Relaxed structures from a DFT study of EtSH adsorbed on Si(100)-(2×1), with one Cl on each dimer atom

They can include metastable forms and reference structures, such as a clean host or a free molecule. Learned potentials proposed many of the starting structures, and made any amorphous part.

A slab (C2Cl8H22SSi56), relaxed in r2SCAN+rVV10 with the first 32 atoms held:
89
Lattice="10.8715 0 0 0 10.8715 0 0 0 32" pbc="T T F"
H 0.805 0.805 5.004
H 6.24 0.804 5
H 1.913 1.913 5.004
H 7.35 1.914 5
H 3.523 3.523 5.004
H 8.958 3.522 5
H 4.63 4.63 5.004
H 10.068 4.632 5
H 0.804 6.24 5
H 6.241 6.241 5.004
H 7.348 7.348 5.004
H 1.914 7.35 5
H 3.522 8.958 5
H 8.959 8.959 5.004
H 4.632 10.068 5
H 10.066 10.066 5.004
Si 0 0 5.927
Si 5.436 0 5.927
Si 2.718 2.718 5.927
Si 8.154 2.718 5.927
Si 0 5.436 5.927
Si 5.436 5.436 5.927
Si 2.718 8.154 5.927
Si 8.154 8.154 5.927
Si 4.077 1.359 7.286
Si 9.513 1.359 7.286
Si 1.359 4.077 7.286
Si 6.795 4.077 7.286
Si 4.077 6.795 7.286
Si 9.513 6.795 7.286
Si 1.359 9.513 7.286
Si 6.795 9.513 7.286
Si 8.132 0.022 8.643
Si 5.458 2.697 8.642
Si 10.85 2.74 8.643
Si 8.176 5.414 8.643
Si 2.696 5.458 8.643
Si 0.022 8.132 8.642
Si 5.415 8.176 8.643
Si 2.74 10.85 8.642
Si 1.36 1.359 9.922
Si 4.077 4.077 9.922
Si 6.796 6.795 9.922
Si 9.515 9.514 9.92
Si 6.795 1.361 10.076
Si 9.512 4.078 10.077
Si 1.359 6.796 10.076
Si 4.077 9.514 10.076
Si 0 0.001 11.244
Si 2.72 2.717 11.244
Si 5.437 5.436 11.245
Si 8.159 8.153 11.242
Si 5.436 0.004 11.472
Si 8.154 2.719 11.475
Si 0 5.437 11.474
Si 2.716 8.157 11.472
Si 9.579 1.294 12.725
Si 4.012 1.425 12.728
Si 1.424 4.011 12.721
Si 6.73 4.144 12.728
Si 4.14 6.731 12.721
Si 9.45 6.862 12.728
Si 6.866 9.452 12.716
Si 1.294 9.582 12.725
Si 2.215 0.505 13.943
Si 0.504 2.216 13.938
Si 4.931 3.224 13.939
Si 3.219 4.932 13.932
Si 7.649 5.944 13.939
Si 5.941 7.656 13.921
Si 10.373 8.658 13.943
Si 8.659 10.368 13.939
Cl 0.004 2.72 15.869
Cl 5.418 2.737 15.88
Cl 2.716 5.431 15.867
Cl 8.126 5.463 15.883
Cl 0.001 8.159 15.877
Cl 5.451 8.184 15.854
Cl 2.697 10.867 15.876
Cl 8.157 10.868 15.871
H 2.953 7.995 17.26
H 4.818 6.165 17.994
S 2.652 8.25 18.544
H 5.026 8.55 18.802
C 4.72 6.416 19.051
C 4.296 7.862 19.232
H 3.989 5.737 19.492
H 5.688 6.243 19.529
H 4.204 8.114 20.29

A slab (C2Cl8H22SSi56), relaxed in r2SCAN+rVV10 with the first 32 atoms held:
89
Lattice="10.8715 0 0 0 10.8715 0 0 0 32" pbc="T T F"
H 0.805 0.805 5.004
H 6.24 0.804 5
H 1.913 1.913 5.004
H 7.35 1.914 5
H 3.523 3.523 5.004
H 8.958 3.522 5
H 4.63 4.63 5.004
H 10.068 4.632 5
H 0.804 6.24 5
H 6.241 6.241 5.004
H 7.348 7.348 5.004
H 1.914 7.35 5
H 3.522 8.958 5
H 8.959 8.959 5.004
H 4.632 10.068 5
H 10.066 10.066 5.004
Si 0 0 5.927
Si 5.436 0 5.927
Si 2.718 2.718 5.927
Si 8.154 2.718 5.927
Si 0 5.436 5.927
Si 5.436 5.436 5.927
Si 2.718 8.154 5.927
Si 8.154 8.154 5.927
Si 4.077 1.359 7.286
Si 9.513 1.359 7.286
Si 1.359 4.077 7.286
Si 6.795 4.077 7.286
Si 4.077 6.795 7.286
Si 9.513 6.795 7.286
Si 1.359 9.513 7.286
Si 6.795 9.513 7.286
Si 8.132 0.022 8.643
Si 5.458 2.696 8.643
Si 10.85 2.74 8.643
Si 8.175 5.414 8.642
Si 2.696 5.457 8.643
Si 0.022 8.132 8.642
Si 5.414 8.175 8.643
Si 2.74 10.85 8.642
Si 1.359 1.358 9.921
Si 4.077 4.076 9.923
Si 6.795 6.795 9.923
Si 9.514 9.512 9.922
Si 6.795 1.36 10.077
Si 9.511 4.077 10.077
Si 1.358 6.795 10.077
Si 4.077 9.513 10.077
Si 0 0 11.244
Si 2.719 2.714 11.243
Si 5.436 5.435 11.245
Si 8.156 8.152 11.244
Si 5.436 0.001 11.473
Si 8.154 2.718 11.476
Si 10.869 5.436 11.473
Si 2.716 8.156 11.473
Si 9.579 1.293 12.726
Si 4.011 1.422 12.729
Si 1.421 4.007 12.718
Si 6.729 4.143 12.728
Si 4.142 6.733 12.722
Si 9.448 6.861 12.729
Si 6.863 9.449 12.719
Si 1.291 9.578 12.726
Si 2.215 0.5 13.944
Si 0.504 2.213 13.94
Si 4.93 3.223 13.939
Si 3.218 4.93 13.923
Si 7.648 5.942 13.94
Si 5.94 7.655 13.931
Si 10.369 8.657 13.943
Si 8.657 10.368 13.939
Cl 0.004 2.715 15.872
Cl 5.412 2.746 15.883
Cl 2.696 5.416 15.86
Cl 8.131 5.457 15.882
Cl 0.008 8.172 15.876
Cl 5.443 8.165 15.863
Cl 2.713 10.87 15.877
Cl 8.154 10.868 15.87
H 2.886 7.883 17.269
H 4.793 6.073 17.953
S 2.68 8.205 18.556
H 2.46 5.83 18.883
C 4.594 6.198 19.018
C 3.148 6.588 19.26
H 5.274 6.96 19.401
H 4.818 5.25 19.515
H 2.946 6.7 20.327

A slab (C2Cl8H22SSi56), relaxed in r2SCAN+rVV10 with the first 32 atoms held:
89
Lattice="10.8715 0 0 0 10.8715 0 0 0 32" pbc="T T F"
H 0.805 0.805 5.004
H 6.24 0.804 5
H 1.913 1.913 5.004
H 7.35 1.914 5
H 3.523 3.523 5.004
H 8.958 3.522 5
H 4.63 4.63 5.004
H 10.068 4.632 5
H 0.804 6.24 5
H 6.241 6.241 5.004
H 7.348 7.348 5.004
H 1.914 7.35 5
H 3.522 8.958 5
H 8.959 8.959 5.004
H 4.632 10.068 5
H 10.066 10.066 5.004
Si 0 0 5.927
Si 5.436 0 5.927
Si 2.718 2.718 5.927
Si 8.154 2.718 5.927
Si 0 5.436 5.927
Si 5.436 5.436 5.927
Si 2.718 8.154 5.927
Si 8.154 8.154 5.927
Si 4.077 1.359 7.286
Si 9.513 1.359 7.286
Si 1.359 4.077 7.286
Si 6.795 4.077 7.286
Si 4.077 6.795 7.286
Si 9.513 6.795 7.286
Si 1.359 9.513 7.286
Si 6.795 9.513 7.286
Si 8.132 0.022 8.643
Si 5.457 2.697 8.643
Si 10.85 2.74 8.643
Si 8.176 5.414 8.643
Si 2.696 5.458 8.643
Si 0.022 8.132 8.643
Si 5.414 8.176 8.643
Si 2.74 10.85 8.643
Si 1.36 1.359 9.923
Si 4.076 4.077 9.923
Si 6.795 6.795 9.922
Si 9.513 9.513 9.922
Si 6.795 1.359 10.077
Si 9.514 4.077 10.077
Si 1.36 6.795 10.078
Si 4.077 9.513 10.077
Si 0.001 -0.001 11.245
Si 2.717 2.718 11.246
Si 5.434 5.436 11.244
Si 8.155 8.153 11.244
Si 5.436 0.001 11.474
Si 8.154 2.718 11.472
Si 0.001 5.436 11.474
Si 2.718 8.154 11.475
Si 9.579 1.294 12.723
Si 4.011 1.424 12.727
Si 1.424 4.012 12.727
Si 6.732 4.146 12.723
Si 4.144 6.731 12.727
Si 9.447 6.86 12.725
Si 6.86 9.446 12.723
Si 1.295 9.579 12.728
Si 2.214 0.506 13.942
Si 0.501 2.216 13.94
Si 4.934 3.224 13.932
Si 3.222 4.934 13.94
Si 7.654 5.938 13.941
Si 5.943 7.649 13.938
Si 10.37 8.655 13.939
Si 8.66 10.365 13.931
Cl 2.709 0.012 15.879
Cl 5.432 2.722 15.872
Cl 10.862 2.713 15.874
Cl 2.729 5.423 15.878
Cl 8.124 5.438 15.879
Cl 5.447 8.147 15.874
Cl 10.858 8.159 15.876
Cl 8.16 10.862 15.868
H 8.059 2.553 17.444
C 7.997 2.521 18.534
H 6.428 4.314 18.484
H 6.029 1.623 18.631
H 7.361 0.461 18.666
H 9.007 2.337 18.906
C 7.037 1.447 19.012
S 7.593 4.189 19.143
H 6.985 1.43 20.1

A slab (C2Cl8H22SSi56), relaxed in r2SCAN+rVV10 with the first 32 atoms held:
89
Lattice="10.8715 0 0 0 10.8715 0 0 0 32" pbc="T T F"
H 0.805 0.805 5.004
H 6.24 0.804 5
H 1.913 1.913 5.004
H 7.35 1.914 5
H 3.523 3.523 5.004
H 8.958 3.522 5
H 4.63 4.63 5.004
H 10.068 4.632 5
H 0.804 6.24 5
H 6.241 6.241 5.004
H 7.348 7.348 5.004
H 1.914 7.35 5
H 3.522 8.958 5
H 8.959 8.959 5.004
H 4.632 10.068 5
H 10.066 10.066 5.004
Si 0 0 5.927
Si 5.436 0 5.927
Si 2.718 2.718 5.927
Si 8.154 2.718 5.927
Si 0 5.436 5.927
Si 5.436 5.436 5.927
Si 2.718 8.154 5.927
Si 8.154 8.154 5.927
Si 4.077 1.359 7.286
Si 9.513 1.359 7.286
Si 1.359 4.077 7.286
Si 6.795 4.077 7.286
Si 4.077 6.795 7.286
Si 9.513 6.795 7.286
Si 1.359 9.513 7.286
Si 6.795 9.513 7.286
Si 8.132 0.022 8.642
Si 5.458 2.696 8.643
Si 10.85 2.74 8.642
Si 8.176 5.414 8.643
Si 2.696 5.458 8.642
Si 0.022 8.133 8.643
Si 5.414 8.176 8.642
Si 2.74 10.85 8.643
Si 1.359 1.359 9.922
Si 4.077 4.078 9.921
Si 6.795 6.796 9.922
Si 9.512 9.513 9.922
Si 6.795 1.359 10.076
Si 9.513 4.077 10.076
Si 1.359 6.795 10.077
Si 4.077 9.512 10.076
Si -0.001 0 11.244
Si 2.718 2.719 11.242
Si 5.435 5.438 11.243
Si 8.154 8.154 11.245
Si 8.155 2.717 11.473
Si -0.001 5.436 11.474
Si 2.717 8.153 11.473
Si 5.437 10.87 11.472
Si 9.578 1.293 12.726
Si 4.009 1.421 12.719
Si 1.424 4.01 12.724
Si 6.732 4.145 12.72
Si 4.143 6.731 12.726
Si 9.447 6.861 12.727
Si 6.86 9.447 12.726
Si 1.293 9.578 12.723
Si 2.217 0.499 13.937
Si 0.508 2.211 13.936
Si 4.933 3.22 13.924
Si 3.223 4.929 13.933
Si 7.648 5.94 13.939
Si 5.937 7.652 13.942
Si 10.369 8.657 13.938
Si 8.657 10.368 13.939
Cl 2.73 0.024 15.87
Cl 0.018 2.707 15.875
Cl 5.44 2.729 15.863
Cl 2.74 5.409 15.877
Cl 8.145 5.439 15.873
Cl 0.001 8.162 15.871
Cl 5.437 8.152 15.874
Cl 8.159 10.864 15.874
H 2.854 2.467 17.563
H 5.068 1.292 18.408
C 2.996 2.453 18.645
H 4.569 3.935 18.676
H 2.947 4.592 18.903
S 3.957 0.971 19.092
H 2.016 2.276 19.095
C 3.601 3.751 19.145
H 3.748 3.725 20.225
